Relaxed surfaces of Pd2PbBi (Cmc21)

Miller indices refer to the conventional cell with roughly a = 8.7 Å, b = 7.3 Å, c = 10.7 Å. A slab's termination, or an adsorbate's site, needn't be the most stable one. Unless it was free, the lattice is the bulk crystal's, which may come from another functional.

A (001) slab (4 Bi, 4 Pb and 8 Pd atoms), relaxed in RPBE with the first 8 atoms held:
16
Lattice="5.8096 0 0 -1.1147 5.7017 0 0 0 22.9783" pbc="T T F"
Bi 3.327 0.874 6.081
Bi 0.219 3.433 6.081
Pd 0.368 0.447 6.604
Pd 3.193 3.878 6.566
Pd 4.637 2.155 8.373
Pd 1.225 4.964 8.373
Pb 1.727 2.097 8.983
Pb 4.13 5.015 9.078
Bi 4.5 2.233 11.462
Bi 1.328 4.845 11.462
Pd 1.526 1.853 12.011
Pd 4.31 5.234 12.033
Pd 3.476 0.696 13.786
Pd 0.016 3.545 13.786
Pb 2.922 3.548 14.351
Pb 0.573 0.696 14.562

A (001) slab with H added as an adsorbate (8 Bi, 1 H, 8 Pb and 16 Pd atoms), relaxed in RPBE with the first 16 atoms held:
33
Lattice="4.6949 5.7017 0 -6.9243 5.7017 0 0 0 22.9783" pbc="T T F"
Bi 0.219 3.433 6.081
Bi -3.597 6.575 6.081
Bi 2.212 6.575 6.081
Bi -0.896 9.134 6.081
Pd 0.368 0.447 6.604
Pd -2.617 3.878 6.566
Pd 3.193 3.878 6.566
Pd -0.746 6.149 6.604
Pd -1.173 2.155 8.373
Pd -4.584 4.964 8.373
Pd 1.225 4.964 8.373
Pd -2.287 7.857 8.373
Pb 1.727 2.097 8.983
Pb 0.612 7.799 8.983
Pb -1.68 5.015 9.078
Pb 4.13 5.015 9.078
Bi -1.25 2.221 11.382
Bi -2.379 7.934 11.402
Bi -4.468 4.871 11.513
Bi 1.325 4.889 11.451
Pd -1.503 5.226 12.08
Pd -5.312 7.58 12.072
Pd 0.466 7.596 12.058
Pd -2.596 10.894 12.09
Pd -0.194 3.287 13.807
Pd 2.622 6.71 13.829
Pd -3.196 6.719 13.935
Pd -1.312 8.987 13.915
Pb -3.034 3.714 14.367
Pb 2.686 3.782 14.362
Pb -0.235 6.184 14.556
Pb -6.146 6.266 14.568
H -2.21 7.825 14.917

A (001) slab with H added as an adsorbate (8 Bi, 1 H, 8 Pb and 16 Pd atoms), relaxed in RPBE with the first 16 atoms held:
33
Lattice="4.6949 5.7017 0 -6.9243 5.7017 0 0 0 22.9783" pbc="T T F"
Bi 0.219 3.433 6.081
Bi -3.597 6.575 6.081
Bi 2.212 6.575 6.081
Bi -0.896 9.134 6.081
Pd 0.368 0.447 6.604
Pd -2.617 3.878 6.566
Pd 3.193 3.878 6.566
Pd -0.746 6.149 6.604
Pd -1.173 2.155 8.373
Pd -4.584 4.964 8.373
Pd 1.225 4.964 8.373
Pd -2.287 7.857 8.373
Pb 1.727 2.097 8.983
Pb 0.612 7.799 8.983
Pb -1.68 5.015 9.078
Pb 4.13 5.015 9.078
Bi -4.483 4.88 11.402
Bi 1.35 4.885 11.406
Bi -1.307 2.25 11.486
Bi -2.391 7.959 11.48
Pd 1.535 1.877 12.023
Pd -1.484 5.29 12.043
Pd 4.267 5.26 12.083
Pd 0.463 7.606 12.062
Pd 0.156 3.726 13.77
Pd -3.622 6.178 13.789
Pd -0.894 9.51 13.83
Pd 2.16 6.177 13.974
Pb -3.845 9.138 14.345
Pb -2.722 3.466 14.374
Pb 0.424 0.854 14.576
Pb -0.69 6.56 14.561
H 2.185 6.083 15.571

A (001) slab with CO added as an adsorbate (8 Bi, 1 C, 1 O, 8 Pb and 16 Pd atoms), relaxed in RPBE with the first 16 atoms held:
34
Lattice="4.6949 5.7017 0 -6.9243 5.7017 0 0 0 22.9783" pbc="T T F"
Bi 0.219 3.433 6.081
Bi -3.597 6.575 6.081
Bi 2.212 6.575 6.081
Bi -0.896 9.134 6.081
Pd 0.368 0.447 6.604
Pd -2.617 3.878 6.566
Pd 3.193 3.878 6.566
Pd -0.746 6.149 6.604
Pd -1.173 2.155 8.373
Pd -4.584 4.964 8.373
Pd 1.225 4.964 8.373
Pd -2.287 7.857 8.373
Pb 1.727 2.097 8.983
Pb 0.612 7.799 8.983
Pb -1.68 5.015 9.078
Pb 4.13 5.015 9.078
Bi -1.235 2.274 11.367
Bi -4.43 4.87 11.442
Bi 1.322 4.923 11.477
Bi -2.442 7.963 11.493
Pd 0.45 7.601 11.991
Pd -2.55 10.983 12.003
Pd -1.582 5.327 12.193
Pd -5.236 7.53 12.185
Pd 2.617 6.712 13.744
Pd -0.134 3.355 13.79
Pd -1.186 9.139 13.772
Pb -2.999 3.681 14.328
Pb 2.761 3.836 14.323
Pd -3.095 6.791 14.303
Pb -0.171 6.281 14.548
Pb -6.249 6.272 14.582
C -3.204 6.748 16.22
O -3.203 6.775 17.38

A (001) slab with CO added as an adsorbate (8 Bi, 1 C, 1 O, 8 Pb and 16 Pd atoms), relaxed in RPBE with the first 16 atoms held:
34
Lattice="4.6949 5.7017 0 -6.9243 5.7017 0 0 0 22.9783" pbc="T T F"
Bi 0.219 3.433 6.081
Bi -3.597 6.575 6.081
Bi 2.212 6.575 6.081
Bi -0.896 9.134 6.081
Pd 0.368 0.447 6.604
Pd -2.617 3.878 6.566
Pd 3.193 3.878 6.566
Pd -0.746 6.149 6.604
Pd -1.173 2.155 8.373
Pd -4.584 4.964 8.373
Pd 1.225 4.964 8.373
Pd -2.287 7.857 8.373
Pb 1.727 2.097 8.983
Pb 0.612 7.799 8.983
Pb -1.68 5.015 9.078
Pb 4.13 5.015 9.078
Bi -1.287 2.229 11.411
Bi 1.351 4.842 11.443
Bi -4.537 4.916 11.396
Bi -2.363 7.901 11.361
Pd 1.535 1.923 12.115
Pd -1.439 5.138 12.129
Pd 4.256 5.233 12.13
Pd 0.524 7.523 12.124
Pd -3.165 6.71 13.81
Pd -1.347 8.93 13.803
Pd -0.249 3.2 14.11
Pd 2.641 6.72 14.118
Pb -3.223 3.825 14.241
Pb 2.74 3.705 14.391
Pb -5.93 6.065 14.53
Pb -0.336 6.224 14.609
C -1.155 2.117 15.613
O -1.204 2.164 16.794

A (001) slab with CO added as an adsorbate (8 Bi, 1 C, 1 O, 8 Pb and 16 Pd atoms), relaxed in RPBE with the first 16 atoms held:
34
Lattice="4.6949 5.7017 0 -6.9243 5.7017 0 0 0 22.9783" pbc="T T F"
Pb 0.584 0.709 5.977
Pb -0.531 6.41 5.977
Pb -2.878 3.561 6.168
Pb 2.932 3.561 6.168
Pd 0.028 3.553 6.751
Pd -3.442 6.411 6.751
Pd 2.367 6.411 6.751
Pd -1.086 9.255 6.751
Pd 1.543 1.874 8.535
Pd -1.504 5.228 8.487
Pd 4.305 5.228 8.487
Pd 0.428 7.575 8.535
Bi -1.313 2.254 9.078
Bi -4.46 4.845 9.078
Bi 1.35 4.845 9.078
Bi -2.428 7.956 9.078
Pb -1.68 5.015 11.434
Pb 4.127 5.012 11.449
Pb 1.72 2.089 11.546
Pb 0.578 7.757 11.52
Pd -1.23 2.081 12.126
Pd -4.646 4.893 12.126
Pd 1.42 4.902 12.37
Pd -2.386 8.036 12.37
Pd 0.362 0.439 13.918
Pd -2.601 3.897 13.909
Pd -0.72 6.181 13.88
Bi 0.142 3.391 14.419
Bi -3.624 6.492 14.419
Bi 2.192 6.698 14.486
Bi -0.771 9.138 14.486
Pd 3.197 3.883 14.607
C 3.132 3.804 16.528
O 3.142 3.815 17.685

A (001) slab (8 Bi, 8 Pb and 16 Pd atoms), relaxed in RPBE with the first 16 atoms held:
32
Lattice="4.6949 5.7017 0 -6.9243 5.7017 0 0 0 22.9783" pbc="T T F"
Bi 0.219 3.433 6.081
Bi -3.597 6.575 6.081
Bi 2.212 6.575 6.081
Bi -0.896 9.134 6.081
Pd 0.368 0.447 6.604
Pd -2.617 3.878 6.566
Pd 3.193 3.878 6.566
Pd -0.746 6.149 6.604
Pd -1.173 2.155 8.373
Pd -4.584 4.964 8.373
Pd 1.225 4.964 8.373
Pd -2.287 7.857 8.373
Pb 1.727 2.097 8.983
Pb 0.612 7.799 8.983
Pb -1.68 5.015 9.078
Pb 4.13 5.015 9.078
Bi -1.267 2.233 11.406
Bi -2.387 7.939 11.411
Bi -4.47 4.878 11.483
Bi 1.332 4.878 11.493
Pd -5.35 7.57 12.044
Pd 0.451 7.58 12.039
Pd -1.498 5.223 12.068
Pd -2.599 10.922 12.062
Pd -0.14 3.342 13.814
Pd 2.557 6.635 13.818
Pd -3.237 6.664 13.84
Pd -1.259 9.046 13.822
Pb -3.013 3.682 14.338
Pb 2.796 3.686 14.364
Pb -6.195 6.289 14.556
Pb -0.376 6.286 14.56
